Relaxed surfaces of KBi5Nb4O18 (Cm)

Miller indices refer to the conventional cell with roughly a = 5.6 Å, b = 25.3 Å, c = 5.6 Å, beta = 91.0°. A slab's termination, or an adsorbate's site, needn't be the most stable one. Unless it was free, the lattice is the bulk crystal's, which may come from another functional.

A (151) slab (30 Bi, 6 K, 24 Nb and 108 O atoms), relaxed in r2SCAN+rVV10 with the first 56 atoms held:
168
Lattice="7.8799 0 0 1.9353 15.7607 0 0 0 34.1323" pbc="T T F"
O 6.313 1.308 14.128
O 6.472 3.981 14.097
O 2.171 0.97 14.562
O 4.481 14.063 14.584
O 8.262 11.489 14.802
O 7.795 14.33 14.804
O 7.897 8.592 14.946
O 3.867 8.507 14.974
O 3.96 11.235 15.12
O 4.145 2.748 15.336
Nb 5.968 2.847 15.645
Nb 2.018 2.885 15.622
Bi 7.797 6.504 15.563
Bi 1.88 9.645 15.553
Bi 3.676 6.389 15.68
Bi 5.639 9.56 15.694
Bi 3.681 0.01 15.794
K 1.972 15.741 15.832
O 8.074 2.683 15.913
Nb 7.907 12.854 16.021
Nb 3.977 12.84 16.064
O 2.154 13.165 16.083
O 6.084 12.621 16.288
O 5.934 7.351 16.434
O 1.904 7.345 16.524
O 2.373 4.401 16.647
O 5.86 1.323 16.948
O 5.951 4.155 16.97
O 2.546 1.602 17.153
O 4.322 14.689 17.184
O 8.435 11.683 17.64
O 8.06 14.351 17.618
O 4.336 9.109 17.858
O 3.869 11.951 17.86
O 7.821 6.127 18.03
O 3.971 6.212 18.002
O 7.914 8.855 18.176
O 0.219 0.368 18.392
Bi 3.871 4.125 18.619
Bi 5.834 7.265 18.609
Nb 2.042 0.467 18.702
Nb 5.972 0.505 18.678
Bi 7.63 4.009 18.736
Bi 1.713 7.18 18.75
Bi 1.69 13.391 18.85
K 5.926 13.361 18.888
O 4.148 0.303 18.969
Nb 3.981 10.474 19.077
Nb 7.931 10.461 19.12
O 6.108 10.785 19.14
O 2.158 10.241 19.344
O 2.008 4.971 19.49
O 5.858 4.965 19.58
O 6.327 2.021 19.703
O 2.025 1.776 20.026
O 3.869 14.704 20.004
O 2.104 9.102 7.872
K 7.995 4.445 7.965
O 2.085 6.124 8.402
O 2.406 3.196 8.476
O 5.686 3.431 8.627
O 6.42 0.576 8.816
O 4.487 7.562 8.773
O 3.744 13.204 8.914
Nb 1.906 7.905 9.113
O 7.815 13.478 9.067
O 1.825 0.283 9.183
O 7.799 7.817 9.179
Bi 3.494 4.895 9.427
Bi 7.786 11.467 9.625
Bi 3.716 11.194 9.677
Bi 5.233 14.398 9.692
Nb 5.893 2.111 9.806
Nb 5.98 7.631 9.776
Nb 2.07 2.007 9.866
Bi 9.314 14.768 9.865
O 4.068 1.666 10.166
O 8.069 2.444 10.151
O 5.808 12.079 10.393
O 1.86 11.998 10.469
O 2.403 9.078 10.591
O 5.86 6.089 10.819
O 5.728 9.033 10.907
O 2.499 3.776 11.09
O 2.524 6.467 11.062
O 6.533 0.642 11.504
O 5.986 3.369 11.515
O 4.323 14.008 11.662
O 1.855 1.052 11.818
O 3.913 10.981 11.928
O 7.755 10.984 11.889
O 8.039 13.711 12.062
O 8.089 4.968 12.182
Bi 3.636 8.817 12.38
Bi 7.767 2.515 12.484
Nb 2.042 5.292 12.457
Nb 5.97 5.201 12.604
Bi 5.764 11.964 12.587
Bi 7.642 8.795 12.727
Bi 1.632 12.086 12.663
K 3.961 2.409 12.774
O 4.158 5.171 12.924
Nb 3.947 15.354 12.978
O 6.08 15.582 13.048
Nb 7.92 15.386 13.067
O 2.164 15.001 13.284
O 1.879 9.715 13.383
O 6.451 6.766 13.546
O 5.924 9.812 13.516
O 1.923 3.698 13.916
O 1.944 6.519 13.912
O 8.423 14.932 20.24
O 8.289 12.258 20.294
O 4.501 9.298 20.721
O 4.166 11.965 20.699
O 3.921 3.752 21.038
O 8.257 6.672 20.953
O 7.807 9.501 20.963
O 7.916 3.831 21.082
O 4.067 6.476 21.362
O 6.143 13.743 21.485
Bi 1.887 4.932 21.646
Bi 7.809 1.755 21.677
Nb 3.984 13.858 21.671
Bi 3.745 1.706 21.768
Bi 5.678 4.842 21.757
Nb 7.958 13.754 21.781
Bi 5.672 10.929 21.914
O 2.196 13.583 22.009
K 2.001 10.899 22.075
Nb 3.998 8.143 22.235
Nb 7.927 8.052 22.19
O 2.169 8.259 22.174
O 6.103 7.884 22.519
O 1.907 2.596 22.628
O 5.936 2.6 22.568
O 4.329 15.296 22.859
O 8.079 15.083 23.111
O 7.851 12.208 23.163
O 4.568 12.594 23.184
O 4.344 9.93 23.321
O 8.14 6.252 23.648
O 4.013 4.483 23.716
O 8.22 9.137 23.886
O 3.947 1.519 24.073
O 7.824 1.542 24.127
O 3.867 7.391 24.147
Bi 5.887 2.422 24.789
Bi 1.847 2.466 24.843
O 2.245 11.268 24.808
Nb 4.088 11.83 24.802
Bi 5.499 15.227 24.777
Bi 9.403 15.146 24.884
Nb 3.99 5.753 24.986
Nb 7.898 11.688 25.049
O 5.954 11.322 25.223
Nb 7.83 5.775 25.379
K 5.971 8.701 25.368
Bi 1.602 8.876 25.535
O 1.94 0.464 25.625
O 7.948 3.944 25.589
O 5.86 5.842 25.624
O 5.891 0.474 25.707
O 3.964 13.337 25.716
O 2.377 5.584 25.819
O 8.105 13.285 25.784
O 8.175 7.351 26.358
O 8.211 10.3 26.352
